Relaxed point defects in B11BeSi2MgLi (Cmc21)

Each is one defect in a periodic cell, named by the atoms that it adds and removes. Nearby atoms may have rearranged, and its site needn't be the most stable one. Unless it was free, the lattice is the bulk crystal's, which may come from another functional.

One Be vacancy (B66Be5Li6Mg6Si12, charge +2), loosely relaxed in r2SCAN:
95
Lattice="6.1393 0 -8.5306 -3.0696 -5.6627 -8.5306 -3.0696 5.6627 -8.5306" pbc="T T T"
Mg 0.013 -0.799 -22.665
B 1.632 -1.972 -21.019
Be 0.001 0.991 -20.791
Si 0.002 -1.099 -20.212
B 0.993 2.379 -19.9
B 0.953 -3.268 -18.457
B 2.105 2.36 -18.466
Mg 0.054 0.81 -18.382
B -0.036 -1.754 -18.311
Si -3.132 -0.934 -18.07
B -3.049 1.112 -17.514
B -1.483 -1.972 -17.296
B 1.432 -1.966 -17.325
B 1.769 3.762 -17.347
B 1.367 -3.709 -16.801
B -1.618 1.963 -16.762
B 1.666 2.042 -16.77
Be -0.002 -1.004 -16.548
Si 0.031 1.126 -15.951
Si 3.061 -4.137 -15.897
B 3.065 1.671 -15.752
B -0.032 -3.965 -15.744
Li -3.032 -0.908 -15.652
Li 3.105 -0.817 -15.666
B -3.045 1.702 -15.746
B -0.999 -2.395 -15.623
B 0.974 -2.422 -15.636
B 2.164 3.273 -15.574
B -4.056 -2.393 -14.157
B -2.085 -2.397 -14.154
B 2.066 -2.431 -14.176
B 4.06 -2.434 -14.181
B -0.983 3.271 -14.173
B 0.986 3.291 -14.155
Mg -0.035 -0.798 -14.113
B 3.067 -3.953 -13.968
B 0.008 1.775 -14.04
Si -0.012 -4.695 -13.803
Si -3.057 0.967 -13.804
Si 3.069 0.965 -13.811
B 3.071 -1.146 -13.27
B -3.068 -1.127 -13.233
B 0.001 4.548 -13.241
B -1.446 1.963 -13.057
B 1.459 1.981 -13.053
B -1.62 -3.711 -13.043
B 1.602 -3.723 -13.028
B -4.673 1.935 -13.039
B -1.632 -1.977 -12.49
B 1.636 -1.981 -12.497
B 4.509 -1.995 -12.517
B -1.428 3.688 -12.518
B 1.43 3.707 -12.483
Be 0.018 1.014 -12.297
Si 0.009 -1.098 -11.689
B -3.068 -1.728 -11.481
B 3.086 -1.731 -11.503
B -0.017 3.951 -11.48
Li -0.001 -4.781 -11.421
B -4.06 -3.285 -11.357
B -2.08 -3.289 -11.355
B 2.09 -3.281 -11.366
Li -3.044 0.827 -11.416
Li 3.047 0.901 -11.423
B -0.966 2.392 -11.372
B 0.978 2.399 -11.359
B -0.967 -3.266 -9.932
B 0.999 -3.278 -9.906
Mg -0.051 0.822 -9.861
B -2.106 2.363 -9.925
B 2.06 2.393 -9.909
B -3.069 3.864 -9.915
Mg -3.11 -5.003 -9.839
B 0.03 -1.758 -9.785
Si 3.117 -0.939 -9.553
Si -3.071 -0.986 -9.545
B -3.07 1.115 -8.976
B 3.043 1.112 -8.988
B -1.432 -1.965 -8.802
B 1.484 -1.971 -8.775
B -1.78 3.743 -8.782
B -1.384 -3.704 -8.273
B -1.67 2.029 -8.227
B 1.615 1.964 -8.231
Be -0.004 -1.005 -8.031
Si -0.03 1.129 -7.43
B -0.976 -2.417 -7.117
B 1.008 -2.399 -7.098
Li 3.09 -0.905 -7.135
B -2.153 3.255 -7.025
Mg 0.044 -0.782 -5.615
B 0.001 1.766 -5.505
B -1.453 1.961 -4.518
Be -0.006 1.009 -3.753
Si 0.005 -1.112 -3.222

One Si vacancy (B66Be6Li6Mg6Si11, charge -2), loosely relaxed in r2SCAN:
95
Lattice="6.1393 0 -8.5306 -3.0696 -5.6627 -8.5306 -3.0696 5.6627 -8.5306" pbc="T T T"
Mg -0.027 -0.718 -22.706
B 1.633 -1.968 -20.997
Be 0.004 1.059 -20.869
Si 0.001 -1.024 -20.232
B 0.952 2.432 -19.92
B 0.988 -3.175 -18.377
Mg -0.006 0.887 -18.38
B 2.04 2.334 -18.444
B -0.005 -1.666 -18.287
Si -3.122 -0.972 -18.036
B -3.078 1.083 -17.518
B -1.472 -1.883 -17.28
B 1.466 -1.889 -17.288
B 1.546 3.544 -17.252
B 1.424 -3.614 -16.738
B -1.634 1.888 -16.734
B 1.638 1.893 -16.737
Be 2.962 4.647 -16.598
Be -0.001 -0.973 -16.513
Si 3.061 -4.552 -16.118
Si 0.003 1.068 -15.9
B -0.007 -3.857 -15.715
Li 3.029 -0.841 -15.661
B -3.07 1.678 -15.73
B 3.073 1.695 -15.716
B -0.983 -2.326 -15.591
B 0.987 -2.339 -15.612
Li -2.96 -0.829 -15.639
B 2.06 3.239 -15.598
B -4.067 -2.373 -14.162
B 2.089 -2.384 -14.207
B 4.061 -2.396 -14.223
B -0.982 3.266 -14.151
B 3.068 -3.896 -14.12
B -2.091 -2.367 -14.141
Mg 0.074 -0.789 -14.082
B 0.959 3.276 -14.149
B -0.003 1.76 -13.997
Si 0.013 -4.661 -13.779
Si -3.09 0.987 -13.752
Si 3.074 0.953 -13.772
B 3.082 -1.133 -13.306
B -3.079 -1.116 -13.208
B 0.001 4.545 -13.232
B 1.629 -3.672 -13.075
B -4.696 1.985 -13.079
B -1.637 -3.697 -13.034
B -1.441 1.955 -13.008
B 1.422 1.953 -13.021
B 4.506 -1.959 -12.553
B -1.648 -1.976 -12.469
B 1.651 -1.953 -12.539
B -1.426 3.691 -12.48
B 1.428 3.691 -12.468
Be 0.004 1.015 -12.185
Si -0.007 -1.11 -11.68
Li 3.071 2.14 -11.696
B 3.083 -1.607 -11.558
B -0.009 3.938 -11.452
Li -0.73 -5.089 -11.411
B 2.141 -3.231 -11.394
B -3.066 -1.729 -11.448
Li -2.402 0.63 -11.365
B -4.008 -3.267 -11.303
B -2.088 -3.274 -11.324
B -0.981 2.397 -11.315
B 0.938 2.4 -11.286
Mg 1.763 -0.131 -10.069
Mg 4.41 -0.094 -10.067
B -0.944 -3.306 -9.925
B 1.036 -3.337 -9.909
B -2.122 2.369 -9.901
B 0.099 -1.828 -9.795
B 2.06 2.493 -9.844
B -3.162 3.848 -9.797
Si -3.016 -0.979 -9.509
B -3.048 1.092 -8.973
B 3.061 1.293 -8.91
B -1.368 -1.975 -8.811
B -1.695 3.704 -8.79
B 1.526 -2.124 -8.714
B -1.398 -3.7 -8.254
B -1.664 1.984 -8.226
B 1.633 2.055 -8.194
Be 0.101 -1.014 -8.062
Li 3.063 -0.711 -7.483
Si 0 1.117 -7.544
B -0.926 -2.405 -7.123
B 1.003 -2.434 -7.059
B -2.139 3.277 -7.093
Mg -0.066 -0.735 -5.628
B -0.003 1.768 -5.538
B -1.423 1.965 -4.514
Be -0.011 1.02 -3.692
Si 0.012 -1.107 -3.177

One Si vacancy (B66Be6Li6Mg6Si11, charge -4), loosely relaxed in r2SCAN:
95
Lattice="6.1393 0 -8.5306 -3.0696 -5.6627 -8.5306 -3.0696 5.6627 -8.5306" pbc="T T T"
Mg -0.12 -0.73 -22.707
B 1.428 1.98 -21.607
B 1.619 -1.969 -21.002
Be -0.007 1.06 -20.85
Si 0.004 -1.031 -20.225
B 0.967 2.438 -19.917
B 0.977 -3.163 -18.384
Mg 0.009 0.928 -18.378
B 2.076 2.369 -18.445
B -0.014 -1.655 -18.284
Si -3.102 -0.954 -18.053
B -3.107 1.101 -17.506
B -1.475 -1.873 -17.285
B 1.446 -1.879 -17.289
B 1.647 3.638 -17.289
B 1.651 1.964 -16.761
B 1.411 -3.614 -16.741
B -1.663 1.945 -16.742
Be 3.054 4.638 -16.59
Be -0.011 -0.954 -16.514
Si 3.037 -4.571 -16.092
Si 0 1.105 -15.922
B -0.019 -3.853 -15.726
Li 3.224 -0.85 -15.669
B -3.095 1.692 -15.723
B 3.081 1.718 -15.733
B -1 -2.318 -15.594
B 0.982 -2.331 -15.617
Li -3.077 -0.85 -15.644
B 2.118 3.261 -15.626
B -4.064 -2.382 -14.158
B 2.076 -2.388 -14.204
B 4.037 -2.408 -14.21
B -1.001 3.287 -14.163
B 0.984 3.3 -14.166
B 3.046 -3.906 -14.105
B -2.098 -2.368 -14.136
Mg 0.082 -0.76 -14.091
B 0 1.783 -14.021
Si -0.006 -4.664 -13.807
Si -3.091 0.986 -13.754
Si 3.069 0.96 -13.81
B 3.072 -1.136 -13.302
B -3.087 -1.118 -13.204
B -0.001 4.555 -13.248
B 1.612 -3.68 -13.068
B -1.646 -3.704 -13.026
B -1.433 1.97 -13.022
B 1.434 1.974 -13.047
B -1.66 -1.977 -12.463
B 4.506 -1.962 -12.546
B 1.635 -1.949 -12.529
B -1.418 3.696 -12.483
B 1.436 3.704 -12.478
Be 0.021 1.028 -12.207
Si -0.029 -1.091 -11.674
B 3.081 -1.607 -11.552
Li 3.059 1.74 -11.586
B -3.082 -1.729 -11.453
B 0 3.962 -11.474
Li -0.423 -4.896 -11.391
B 2.103 -3.227 -11.383
Li -2.37 0.635 -11.357
B -4.038 -3.269 -11.312
B -2.118 -3.289 -11.318
B -0.949 2.397 -11.321
B 0.96 2.418 -11.307
Mg 1.831 -0.301 -9.973
Mg 4.44 -0.161 -9.955
B -1.023 -3.306 -9.904
B 0.99 -3.301 -9.893
B -2.055 2.359 -9.904
B 2.048 2.505 -9.854
B -0.001 -1.842 -9.772
B -3.071 3.823 -9.792
Si -3.059 -0.965 -9.516
B -3.037 1.111 -8.98
B 3.048 1.303 -8.933
B -1.45 -1.986 -8.787
B -1.629 3.687 -8.785
B 1.404 -2.047 -8.723
B -1.445 -3.709 -8.232
B -1.632 1.971 -8.22
B 1.623 2.055 -8.2
Be 0.001 -1.029 -8.042
Li 3.087 -0.907 -7.675
Si 0.007 1.099 -7.523
B -0.994 -2.401 -7.099
B 0.934 -2.424 -7.072
B -2.082 3.282 -7.084
Mg 0.041 -0.744 -5.623
B -0.004 1.758 -5.523
B -1.439 1.965 -4.522
Be -0.025 1.012 -3.692
Si 0.021 -1.103 -3.177

One Si vacancy (B66Be6Li6Mg6Si11, charge -1, atomic moments summing to 0.5 μB), loosely relaxed in r2SCAN:
95
Lattice="6.1393 0 -8.5306 -3.0696 -5.6627 -8.5306 -3.0696 5.6627 -8.5306" pbc="T T T"
Mg -0.001 -0.716 -22.695
B 1.63 -1.973 -20.997
Be 0.004 1.064 -20.852
Si -0.002 -1.027 -20.229
B 0.956 2.441 -19.905
B 2.067 2.335 -18.454
B 0.992 -3.2 -18.374
Mg -0.008 0.869 -18.394
B -0.006 -1.697 -18.295
Si -3.111 -0.977 -18.046
B -3.086 1.08 -17.524
B -1.472 -1.901 -17.283
B 1.464 -1.902 -17.29
B 1.673 3.545 -17.256
B 1.647 1.904 -16.751
B 1.429 -3.622 -16.727
B -1.646 1.899 -16.746
Be 3.005 4.666 -16.595
Be -0.002 -0.98 -16.533
Si 3.068 -4.548 -16.097
Si 0.001 1.087 -15.923
B -0.007 -3.856 -15.696
Li 3.078 -0.852 -15.663
B -3.078 1.676 -15.731
B 3.077 1.693 -15.72
B -0.99 -2.322 -15.588
B 0.993 -2.334 -15.606
Li -3.004 -0.841 -15.642
B 2.077 3.248 -15.595
B -4.064 -2.378 -14.161
B 2.09 -2.377 -14.196
B 4.058 -2.395 -14.209
B -0.983 3.268 -14.157
B 0.963 3.276 -14.155
B 3.068 -3.893 -14.099
B -2.097 -2.367 -14.142
Mg 0.071 -0.786 -14.084
B -0.003 1.755 -14.009
Si 0.015 -4.658 -13.768
Si 3.072 0.946 -13.773
Si -3.09 0.988 -13.752
B 3.082 -1.128 -13.294
B -3.085 -1.118 -13.208
B 0.006 4.546 -13.234
B 1.628 -3.667 -13.064
B -4.695 1.988 -13.068
B -1.638 -3.698 -13.034
B 1.423 1.949 -13.031
B -1.442 1.955 -13.018
B -1.655 -1.978 -12.472
B 4.508 -1.957 -12.543
B 1.65 -1.948 -12.528
B -1.419 3.689 -12.486
B 1.429 3.688 -12.473
Be 0.001 1.011 -12.199
Si -0.02 -1.111 -11.69
Li 3.07 2.192 -11.72
B 3.085 -1.595 -11.545
B -0.004 3.933 -11.457
Li -0.72 -5.08 -11.406
B 2.139 -3.219 -11.378
B -3.071 -1.733 -11.449
Li -2.396 0.622 -11.372
B -4.007 -3.281 -11.307
B -2.096 -3.277 -11.327
B -0.975 2.393 -11.324
B 0.937 2.387 -11.295
Mg 1.738 -0.093 -10.102
Mg 4.462 -0.027 -10.1
B -0.964 -3.312 -9.929
B 1.006 -3.333 -9.917
B -2.105 2.36 -9.91
B 0.058 -1.816 -9.809
B 2.055 2.462 -9.844
B -3.125 3.858 -9.812
Si -3.029 -0.98 -9.515
B -3.043 1.087 -8.981
B 3.064 1.283 -8.862
B -1.395 -1.981 -8.809
B -1.671 3.696 -8.791
B 1.4 -2.122 -8.715
B -1.403 -3.697 -8.256
B -1.664 1.985 -8.232
B 1.629 2.044 -8.184
Be 0.056 -0.995 -8.059
Si -0.008 1.122 -7.535
Li 3.066 -0.754 -7.4
B -0.943 -2.407 -7.117
B 0.985 -2.424 -7.054
B -2.125 3.274 -7.09
Mg -0.089 -0.726 -5.623
B -0.004 1.766 -5.536
B -1.425 1.959 -4.516
Be -0.008 1.016 -3.697
Si 0.027 -1.112 -3.185

One Si vacancy (B66Be6Li6Mg6Si11, charge -3, atomic moments summing to 0.6 μB), loosely relaxed in r2SCAN:
95
Lattice="6.1393 0 -8.5306 -3.0696 -5.6627 -8.5306 -3.0696 5.6627 -8.5306" pbc="T T T"
Mg -0.102 -0.726 -22.702
B 1.43 1.978 -21.607
B 1.621 -1.969 -21.003
Be -0.007 1.056 -20.857
Si 0.002 -1.035 -20.23
B 0.955 2.433 -19.918
B 0.977 -3.158 -18.385
Mg 0.002 0.905 -18.381
B 2.059 2.358 -18.448
B -0.015 -1.654 -18.286
Si -3.114 -0.958 -18.049
B -3.099 1.096 -17.508
B -1.478 -1.873 -17.284
B 1.45 -1.878 -17.29
B 1.613 3.602 -17.276
B 1.643 1.933 -16.753
B 1.413 -3.609 -16.746
B -1.655 1.92 -16.736
Be 3.024 4.643 -16.593
Be -0.01 -0.959 -16.515
Si 3.04 -4.562 -16.106
Si -0.002 1.09 -15.914
B -0.017 -3.849 -15.728
Li 3.22 -0.849 -15.67
B -3.09 1.685 -15.725
B 3.077 1.71 -15.732
B -0.997 -2.319 -15.595
B 0.982 -2.332 -15.618
Li -3.065 -0.849 -15.643
B 2.092 3.254 -15.619
B -4.069 -2.379 -14.159
B 2.078 -2.386 -14.207
B 4.043 -2.408 -14.214
B -0.995 3.276 -14.161
B 0.97 3.289 -14.163
B 3.049 -3.906 -14.11
B -2.098 -2.366 -14.139
Mg 0.08 -0.772 -14.087
B -0.002 1.775 -14.012
Si -0.004 -4.659 -13.806
Si 3.071 0.955 -13.804
Si -3.093 0.987 -13.749
B 3.075 -1.137 -13.306
B -3.086 -1.117 -13.207
B -0.002 4.555 -13.249
B 1.614 -3.678 -13.071
B -1.645 -3.7 -13.029
B -1.437 1.965 -13.017
B 1.433 1.97 -13.038
B 4.504 -1.965 -12.551
B -1.656 -1.975 -12.465
B 1.639 -1.95 -12.534
B -1.423 3.697 -12.486
B 1.434 3.704 -12.482
Be 0.018 1.028 -12.199
Si -0.019 -1.093 -11.675
B 3.085 -1.61 -11.557
Li 3.061 1.768 -11.594
B -3.078 -1.729 -11.452
B -0.003 3.959 -11.471
Li -0.455 -4.917 -11.393
B 2.114 -3.231 -11.388
Li -2.365 0.626 -11.363
B -4.032 -3.266 -11.311
B -2.107 -3.281 -11.321
B -0.96 2.404 -11.322
B 0.954 2.421 -11.304
Mg 1.839 -0.282 -9.981
Mg 4.456 -0.117 -9.977
B -0.996 -3.3 -9.908
B 1.003 -3.312 -9.897
B -2.085 2.368 -9.905
B 2.048 2.508 -9.855
B 0.032 -1.831 -9.778
B -3.106 3.838 -9.797
Si -3.049 -0.968 -9.514
B -3.043 1.106 -8.981
B 3.049 1.306 -8.934
B -1.426 -1.979 -8.794
B -1.653 3.695 -8.79
B 1.445 -2.078 -8.713
B -1.432 -3.706 -8.24
B -1.645 1.977 -8.225
B 1.624 2.059 -8.203
Be 0.032 -1.023 -8.046
Li 3.078 -0.825 -7.552
Si 0.003 1.111 -7.536
B -0.97 -2.403 -7.106
B 0.955 -2.43 -7.067
B -2.108 3.281 -7.09
Mg 0.023 -0.742 -5.618
B -0.007 1.763 -5.53
B -1.438 1.968 -4.517
Be -0.021 1.016 -3.689
Si 0.011 -1.107 -3.183

One B vacancy (B65Be6Li6Mg6Si12, charge +1), loosely relaxed in r2SCAN:
95
Lattice="6.1393 0 -8.5306 -3.0696 -5.6627 -8.5306 -3.0696 5.6627 -8.5306" pbc="T T T"
Mg -0.058 -0.826 -22.632
Be 0.021 0.988 -20.778
Si 0.025 -1.224 -20.154
B 1.003 2.387 -19.889
Mg 0.029 0.801 -18.374
B 2.087 2.401 -18.43
B 0.033 -2.033 -18.283
Si -3.044 -0.96 -18.092
B -3.056 1.124 -17.515
B -1.481 -2.044 -17.289
B 1.48 -1.921 -17.266
B 1.621 3.717 -17.314
B 1.401 -3.603 -16.847
B -1.631 1.971 -16.765
B 1.635 1.973 -16.761
Be -0.015 -1.045 -16.543
Be 3.079 4.66 -16.549
Si 3.057 -4.563 -15.974
Si -0.013 1.083 -15.956
B 0.017 -3.962 -15.804
B -3.071 1.712 -15.763
Li 3.094 -0.879 -15.661
Li -2.996 -0.829 -15.69
B 3.066 1.724 -15.739
B -0.985 -2.415 -15.624
B 0.998 -2.394 -15.62
B 2.086 3.277 -15.633
B -4.042 -2.365 -14.197
B -2.086 -2.378 -14.158
B 2.078 -2.417 -14.164
B 4.056 -2.411 -14.167
B -0.991 3.276 -14.178
B 0.988 3.264 -14.162
Mg 0.041 -0.823 -14.122
B 3.068 -3.924 -14.039
B -0.006 1.762 -14.043
Si 0.026 -4.696 -13.825
Si -3.063 0.993 -13.828
Si 3.065 0.977 -13.786
B -3.031 -1.075 -13.277
B 3.083 -1.136 -13.238
B 0.012 4.545 -13.241
B -1.593 -3.688 -13.07
B -1.463 1.972 -13.063
B 1.626 -3.721 -13.035
B -4.679 1.942 -13.047
B 1.434 1.949 -13.034
B 1.649 -1.974 -12.492
B 4.51 -1.977 -12.498
B -4.458 -1.916 -12.531
B -1.586 -1.927 -12.534
B -1.438 3.71 -12.51
B 1.431 3.666 -12.485
Be -0.029 1.014 -12.291
Si 0.036 -1.084 -11.688
B -3.757 -3.154 -11.607
B 3.08 -1.719 -11.487
B -2.998 -1.622 -11.516
B -0.009 3.953 -11.494
Li 0.049 -4.778 -11.412
B 2.095 -3.279 -11.36
B -1.998 -3.239 -11.372
Li -3.053 0.927 -11.417
B -1.002 2.397 -11.381
Li 2.956 1.026 -11.337
B 0.907 2.381 -11.342
B -0.968 -3.261 -9.91
B 0.998 -3.265 -9.899
B 1.918 2.312 -9.857
B -2.084 2.398 -9.901
Mg -3.177 -4.833 -9.839
B 0.01 -1.752 -9.779
Mg -0.08 0.812 -9.836
B -3.057 3.91 -9.772
Si 3.077 -0.959 -9.56
Si -3.074 -0.958 -9.536
B -3.068 1.132 -8.978
B 2.933 1.126 -9.007
B -1.449 -1.959 -8.793
B 1.453 -1.956 -8.781
B -1.602 3.698 -8.776
B -1.439 -3.701 -8.251
B 1.565 1.935 -8.164
B -1.64 1.972 -8.222
Be -0.004 -1.023 -8.01
Si -0.044 1.063 -7.385
Li 3.066 -0.883 -7.16
B -0.995 -2.403 -7.113
B 0.997 -2.393 -7.108
B -2.074 3.284 -7.098
Mg -0.019 -0.871 -5.584
B -0.008 1.771 -5.502
B -1.443 1.988 -4.522
Be 0.037 0.991 -3.752
Si 0.003 -1.098 -3.142

One B vacancy (B65Be6Li6Mg6Si12, charge +3), loosely relaxed in r2SCAN:
95
Lattice="6.1393 0 -8.5306 -3.0696 -5.6627 -8.5306 -3.0696 5.6627 -8.5306" pbc="T T T"
Mg -0.021 -0.884 -22.615
B 1.634 -1.96 -21.039
Be -0.009 1.021 -20.74
Si 0.001 -1.284 -20.079
B 1.003 2.405 -19.89
B 1.003 -3.228 -18.454
Mg -0.02 0.938 -18.371
B 2.094 2.41 -18.446
Si -3.005 -0.925 -18.115
B -3.061 1.129 -17.512
B 1.635 3.723 -17.329
B -1.572 -2.054 -17.227
B 1.615 -2.068 -17.209
B 1.409 -3.729 -16.779
B -1.649 1.988 -16.768
B 1.645 1.986 -16.777
Be 0.009 -0.998 -16.575
Be 3.085 4.652 -16.556
Si 0.003 1.109 -15.975
Si 3.086 -4.592 -15.94
B 0.004 -3.974 -15.764
B 3.068 1.706 -15.758
Li -3.217 -0.809 -15.67
B -3.068 1.705 -15.749
B -0.977 -2.417 -15.648
B 1.01 -2.435 -15.626
Li 3.205 -0.849 -15.648
B 2.096 3.273 -15.647
B -4.068 -2.387 -14.182
B -2.096 -2.364 -14.169
B 2.078 -2.419 -14.154
B 4.049 -2.423 -14.155
B -0.988 3.276 -14.182
B 1.001 3.27 -14.18
Mg 0.016 -0.813 -14.081
B 3.062 -3.955 -14.018
B 0.002 1.765 -14.038
Si -0.006 -4.705 -13.823
Si -3.065 0.976 -13.809
Si 3.072 0.975 -13.816
B 0.002 4.55 -13.252
B -3.072 -1.094 -13.248
B 3.069 -1.14 -13.242
B -1.616 -3.685 -13.061
B -1.448 1.963 -13.052
B 1.455 1.954 -13.06
B 1.602 -3.729 -13.033
B -4.684 1.933 -13.029
B 1.624 -1.966 -12.495
B 4.502 -1.974 -12.496
B -1.63 -1.945 -12.507
B -1.437 3.702 -12.511
B 1.434 3.69 -12.503
Be 0.006 1.018 -12.286
Si -0.001 -1.085 -11.68
B -3.058 -1.696 -11.511
B 3.064 -1.712 -11.495
B -0.011 3.956 -11.513
Li -0.016 -4.726 -11.436
B -2.079 -3.252 -11.374
B 2.057 -3.253 -11.366
B -4.05 -3.242 -11.39
Li -3.048 0.939 -11.437
Li 3.075 0.851 -11.421
B -0.981 2.4 -11.376
B 0.988 2.405 -11.377
Mg -3.049 -4.862 -9.867
B -1.005 -3.272 -9.91
B 0.958 -3.251 -9.901
Mg -0.02 0.806 -9.865
B -2.073 2.389 -9.913
B 2.058 2.42 -9.936
B -0.041 -1.74 -9.778
B -3.039 3.919 -9.794
Si 3.065 -0.968 -9.564
Si -3.132 -0.913 -9.588
B -3.076 1.134 -8.987
B 3.071 1.132 -9.04
B -1.481 -2.003 -8.761
B 1.426 -1.936 -8.782
B -1.595 3.669 -8.776
B 1.667 1.941 -8.253
B -1.441 -3.715 -8.231
B -1.634 1.958 -8.239
Be -0.034 -1.011 -8.01
Si -0.019 1.09 -7.42
Li 3.105 -0.911 -7.157
B -1.002 -2.409 -7.089
B 0.983 -2.39 -7.105
B -2.076 3.267 -7.099
Mg 0.024 -0.832 -5.577
B 0.003 1.787 -5.522
B -1.453 1.97 -4.531
Be -0.002 1.021 -3.769
Si 0.003 -1.092 -3.173

One B vacancy (B65Be6Li6Mg6Si12, charge -1, atomic moments summing to 1.1 μB), loosely relaxed in r2SCAN:
95
Lattice="6.1393 0 -8.5306 -3.0696 -5.6627 -8.5306 -3.0696 5.6627 -8.5306" pbc="T T T"
Mg 0.03 -0.813 -22.661
B 1.623 -1.962 -21.035
Be -0.003 1.009 -20.833
Si -0.007 -1.086 -20.227
B 1.013 2.359 -19.913
B 0.922 -3.243 -18.451
Mg -0.019 0.79 -18.391
B 2.102 2.363 -18.447
B -0.008 -1.73 -18.307
Si -3.081 -0.985 -18.075
B -3.096 1.103 -17.508
B -1.448 -1.958 -17.317
B 1.437 -1.974 -17.305
B 1.649 3.672 -17.321
B -1.654 1.95 -16.763
B 1.654 1.946 -16.768
B 1.335 -3.702 -16.73
Be 3.089 4.638 -16.561
Be -0.004 -0.996 -16.54
Si 3.028 -4.581 -15.963
Si -0.001 1.096 -15.958
B -3.086 1.701 -15.755
B 3.089 1.703 -15.752
B -0.003 -3.873 -15.651
Li -2.906 -0.873 -15.678
Li 2.985 -0.88 -15.671
B -0.986 -2.36 -15.605
B 0.989 -2.354 -15.606
B 2.095 3.269 -15.644
B -4.055 -2.39 -14.176
B 2.082 -2.379 -14.167
B 4.047 -2.393 -14.176
B -0.997 3.287 -14.187
B 0.982 3.292 -14.186
B 3.054 -3.898 -14.051
B -2.095 -2.38 -14.15
Mg 0.005 -0.805 -14.116
B -0.002 1.781 -14.052
Si -0.01 -4.643 -13.774
Si -3.075 0.977 -13.811
Si 3.069 0.982 -13.801
B -0.007 4.567 -13.255
B -3.078 -1.115 -13.233
B 3.077 -1.126 -13.235
B -4.692 1.945 -13.067
B -1.45 1.971 -13.053
B 1.448 1.981 -13.06
B -1.633 -3.691 -13.014
B 1.616 -3.699 -13.046
B -1.647 -1.963 -12.48
B 1.631 -1.975 -12.499
B 4.514 -1.986 -12.509
B -1.436 3.708 -12.51
B 1.429 3.715 -12.516
Be 0.007 1.033 -12.285
Si 0.002 -1.091 -11.687
B 3.077 -1.77 -11.523
B -3.082 -1.708 -11.481
B -0.009 3.965 -11.501
Li -0.189 -4.822 -11.384
B 2.074 -3.294 -11.378
B -4.069 -3.246 -11.369
Li -2.887 0.834 -11.396
Li 3.073 0.907 -11.35
B -0.97 2.394 -11.366
B 0.984 2.434 -11.375
B -2.111 -3.273 -11.34
B -1.021 -3.284 -9.903
B 0.966 -3.296 -9.908
B -2.059 2.371 -9.907
B 2.113 2.434 -9.938
B -0.013 -1.781 -9.783
Mg 0.358 0.781 -9.848
B -3.055 3.875 -9.789
Si 3.069 -1.19 -9.614
Si -3.069 -0.993 -9.535
B -3.041 1.098 -8.975
B -1.462 -1.976 -8.789
B 1.425 -1.988 -8.783
B -1.609 3.685 -8.793
B -1.462 -3.707 -8.238
B -1.606 1.958 -8.24
B 1.724 1.977 -8.227
Be -0.019 -1.024 -8.024
Si 0.044 1.083 -7.422
Li 3.17 -0.64 -7.207
B -0.996 -2.399 -7.11
B 0.975 -2.4 -7.104
B -2.066 3.262 -7.109
Mg -0.011 -0.82 -5.594
B 0.007 1.766 -5.504
B -1.452 1.966 -4.523
Be -0.014 1.025 -3.738
Si -0.001 -1.1 -3.159
Mg -0.386 0.769 -1.314

One B vacancy (B65Be6Li6Mg6Si12, charge +2, atomic moments summing to 0.6 μB), loosely relaxed in r2SCAN:
95
Lattice="6.1393 0 -8.5306 -3.0696 -5.6627 -8.5306 -3.0696 5.6627 -8.5306" pbc="T T T"
Mg -0.022 -0.877 -22.611
Be 0.003 1.003 -20.731
Si 0.014 -1.329 -20.073
B 1.005 2.391 -19.881
B 0.921 -3.196 -18.499
Mg 0.035 0.833 -18.351
B 2.101 2.407 -18.44
Si -2.991 -0.922 -18.122
B -3.054 1.136 -17.509
B 1.479 -1.954 -17.253
B 1.644 3.72 -17.324
B -1.521 -2.027 -17.244
B 1.402 -3.659 -16.821
B -1.638 1.987 -16.762
B 1.65 1.98 -16.771
Be 3.093 4.663 -16.558
Be -0.017 -0.973 -16.497
Si 3.068 -4.564 -15.962
Si 0.002 1.121 -15.948
B 0.006 -3.962 -15.778
B -3.067 1.718 -15.75
B 3.077 1.709 -15.759
Li 3.179 -0.882 -15.657
Li -3.217 -0.802 -15.675
B -0.971 -2.405 -15.631
B 0.992 -2.419 -15.619
B 2.107 3.273 -15.643
B -4.054 -2.391 -14.192
B -2.096 -2.379 -14.177
B 2.076 -2.431 -14.154
B 4.056 -2.428 -14.152
B -0.989 3.284 -14.176
B 1.004 3.269 -14.173
Mg 0.014 -0.8 -14.082
B 3.063 -3.96 -14.02
B -0.003 1.774 -14.04
Si 0.002 -4.7 -13.821
Si -3.062 0.98 -13.813
Si 3.07 0.969 -13.822
B -3.063 -1.101 -13.252
B 3.073 -1.151 -13.238
B 0.009 4.55 -13.247
B -1.617 -3.696 -13.059
B 1.446 1.945 -13.059
B -1.454 1.972 -13.056
B 1.611 -3.739 -13.021
B -4.681 1.926 -13.029
B -4.497 -1.959 -12.531
B -1.63 -1.956 -12.509
B 1.631 -1.98 -12.488
B 4.509 -1.984 -12.492
B -1.437 3.709 -12.506
B 1.436 3.671 -12.495
Be -0.011 1.013 -12.294
Si 0.002 -1.095 -11.68
B -3.057 -1.703 -11.51
B 3.071 -1.723 -11.488
B -0.007 3.95 -11.509
Li -0.014 -4.721 -11.429
B -2.072 -3.258 -11.375
B -4.074 -3.237 -11.403
Li 3.034 0.838 -11.426
Li -3.038 0.908 -11.424
B -0.985 2.396 -11.379
B 0.965 2.385 -11.377
B 2.077 -3.272 -11.349
B 2.047 2.384 -9.952
Mg -3.132 -4.837 -9.868
B -1.001 -3.265 -9.907
B 0.981 -3.255 -9.894
Mg -0.027 0.799 -9.866
B -2.071 2.39 -9.912
B -0.021 -1.747 -9.774
B -3.033 3.919 -9.789
Si 3.078 -0.97 -9.557
Si -3.113 -0.94 -9.571
B -3.067 1.13 -8.989
B 3.06 1.135 -9.035
B -1.474 -1.973 -8.775
B 1.442 -1.938 -8.781
B -1.581 3.675 -8.78
B 1.66 1.958 -8.263
B -1.438 -3.701 -8.235
B -1.626 1.962 -8.239
Be -0.017 -1.009 -8.016
Si -0.005 1.096 -7.424
Li 3.113 -0.903 -7.152
B -0.994 -2.398 -7.094
B 0.989 -2.382 -7.103
B -2.067 3.273 -7.104
Mg 0.025 -0.825 -5.584
B 0.005 1.775 -5.522
B -1.452 1.965 -4.543
Be -0.01 1.021 -3.768
Si 0.001 -1.087 -3.16
